Relaxed point defects in MgNi2P2 (I4/mmm)

Each is one defect in a periodic cell, named by the atoms that it adds and removes. Nearby atoms may have rearranged, and its site needn't be the most stable one. Unless it was free, the lattice is the bulk crystal's, which may come from another functional.

One interstitial H atom (HMg2Ni4P4), relaxed in r2SCAN with the lattice free:
11
Lattice="2.1149 -2.0404 -4.3508 0.1015 0.1868 -8.7382 3.6189 3.7531 -0.1237" pbc="T T T"
P 3.999 0.006 -12.045
Ni 2.123 -0.097 -10.751
H 1.998 -0.014 -9.259
Ni 1.827 0.042 -6.669
Ni 3.89 1.657 -6.686
P 3.551 3.604 -5.649
P 3.773 -0.208 -5.544
Mg 5.564 1.702 -4.46
Mg 1.894 1.786 -4.425
P 3.701 3.763 -3.413
Ni 3.577 1.834 -2.323
